Relaxed structures: C2/m NbTe2(20-1) on R-3m RbNdO2(0001)

2 cells of NbTe2(20-1) on 6 of RbNdO2(0001), with [010] along [1-210]; the film is strained by −1.2% and −3.0% in the plane and +2.0% along its normal. The learned potential PET-MAD placed the film on the substrate, for up to three pairs of terminations. DFT then relaxed up to 6 Å on each side of the interface, with the rest of the substrate held and the rest of the film rigid, and the same atoms of each slab alone.

The interface (12 Nb, 18 Nd, 36 O, 18 Rb and 24 Te atoms), relaxed in r2SCAN+rVV10:
108
Lattice="-7.2678 0 0 -1.8169 -9.4411 0 0 0 46.08" pbc="T T F"
Rb -7.473 -6.412 6.528
Rb -2.022 -3.265 6.528
Rb -3.839 -0.118 6.528
O -5.567 -7.408 8.322
O -7.384 -4.261 8.322
O -1.933 -1.114 8.322
O -1.767 -7.312 8.515
O -3.584 -4.165 8.515
O -5.401 -1.018 8.515
Nd -3.642 -8.392 9.468
Nd -5.459 -5.245 9.468
Nd -7.276 -2.098 9.468
Nd -7.287 -8.399 9.729
Nd -1.836 -5.252 9.729
Nd -3.653 -2.105 9.729
O -3.703 -6.333 10.813
O -5.52 -3.186 10.813
O -0.07 -0.039 10.813
O -5.413 -9.416 10.907
O -7.23 -6.269 10.907
O -1.779 -3.122 10.907
Rb -5.451 -7.343 12.878
Rb -1.817 -7.343 12.878
Rb -7.268 -4.196 12.878
Rb -3.634 -4.196 12.878
Rb -5.451 -1.049 12.878
Rb -1.817 -1.049 12.878
O -7.268 -8.392 14.944
O -3.634 -8.392 14.944
O -5.451 -5.245 14.944
O -1.817 -5.245 14.944
O -7.268 -2.098 14.944
O -3.634 -2.098 14.944
Nd -7.268 -6.294 16.138
Nd -3.634 -6.294 16.138
Nd -5.451 -3.147 16.138
Nd -1.817 -3.147 16.138
Nd -3.634 0 16.138
Nd 0 0 16.138
O -5.451 -7.343 17.332
O -1.817 -7.343 17.332
O -7.268 -4.196 17.332
O -3.634 -4.196 17.332
O -5.451 -1.049 17.332
O -1.817 -1.049 17.332
Rb -7.268 -8.392 19.397
Rb -3.634 -8.392 19.397
Rb -5.451 -5.245 19.397
Rb -1.817 -5.245 19.397
Rb -7.268 -2.098 19.397
Rb -3.634 -2.098 19.397
O -7.301 -6.312 21.39
O -1.855 -3.168 21.395
O -3.671 -0.018 21.395
O -9.024 -9.406 21.48
O -3.578 -6.256 21.48
O -5.39 -3.113 21.486
Nd -5.442 -7.336 22.549
Nd -7.257 -4.19 22.55
Nd -1.808 -1.04 22.547
Nd -1.82 -7.344 22.76
Nd -3.641 -4.198 22.77
Nd -5.451 -1.048 22.786
O -3.691 -8.424 23.707
O -5.518 -5.285 23.718
O -7.331 -2.132 23.706
O -7.165 -8.331 23.859
O -1.717 -5.189 23.851
O -3.528 -2.033 23.858
Rb -7.14 -6.24 25.724
Rb -1.659 -3.054 25.684
Rb -5.222 -9.269 25.762
Te -5.257 -5.074 28.849
Te -7.076 -2.032 28.804
Te -3.459 -2.047 28.816
Te -1.633 -5.076 28.871
Te -7.072 -8.284 29.284
Te -3.441 -8.284 29.286
Nb -7.069 -4.089 30.816
Nb -3.453 -4.09 30.816
Nb -5.264 -1.356 30.753
Nb -1.628 -1.357 30.75
Nb -5.27 -6.787 30.911
Nb -1.634 -6.795 30.913
Te -8.895 -9.301 32.293
Te -5.26 -9.297 32.29
Te -1.629 -3.117 32.744
Te -7.075 -6.111 32.838
Te -3.442 -6.114 32.838
Te -5.263 -3.114 32.753
Te -7.092 -8.524 35.54
Te -3.458 -8.524 35.54
Te -7.09 -2.073 35.594
Te -3.456 -2.073 35.594
Te -5.271 -5.339 36.067
Te -1.637 -5.339 36.067
Nb -5.274 -7.878 37.476
Nb -1.64 -7.878 37.476
Nb -5.275 -1.131 37.546
Nb -1.641 -1.131 37.546
Nb -7.091 -3.825 37.605
Nb -3.457 -3.825 37.605
Te -7.088 -6.369 39.06
Te -3.454 -6.369 39.06
Te -7.088 -0.164 39.505
Te -3.455 -0.164 39.505
Te -5.271 -3.191 39.55
Te -1.638 -3.191 39.55

The strained slab of C2/m NbTe2(20-1) alone (12 Nb and 24 Te atoms), relaxed in r2SCAN+rVV10:
36
Lattice="-7.2678 0 0 -1.8169 -9.4411 0 0 0 24" pbc="T T F"
Te -5.229 -4.957 6.711
Te -1.596 -4.961 6.697
Te -7.048 -1.933 6.655
Te -3.412 -1.93 6.657
Te -7.044 -8.172 7.095
Te -3.408 -8.173 7.091
Nb -5.226 -1.216 8.605
Nb -1.588 -1.214 8.606
Nb -5.231 -6.73 8.721
Nb -1.603 -6.721 8.727
Nb -7.063 -3.968 8.664
Nb -3.395 -3.968 8.664
Te -8.857 -9.202 10.172
Te -5.223 -9.206 10.173
Te -7.043 -6.002 10.648
Te -5.228 -3.005 10.585
Te -1.595 -2.999 10.598
Te -3.412 -6.002 10.65
Te -7.058 -8.412 13.407
Te -3.424 -8.412 13.407
Te -7.056 -1.96 13.461
Te -3.422 -1.96 13.461
Te -5.238 -5.226 13.934
Te -1.604 -5.226 13.934
Nb -5.24 -7.765 15.343
Nb -1.607 -7.765 15.343
Nb -5.242 -1.019 15.414
Nb -1.608 -1.019 15.414
Nb -7.058 -3.712 15.472
Nb -3.424 -3.712 15.472
Te -7.055 -6.256 16.927
Te -3.421 -6.256 16.927
Te -5.238 -3.078 17.417
Te -1.604 -3.078 17.417
Te -7.055 -0.051 17.372
Te -3.421 -0.051 17.372
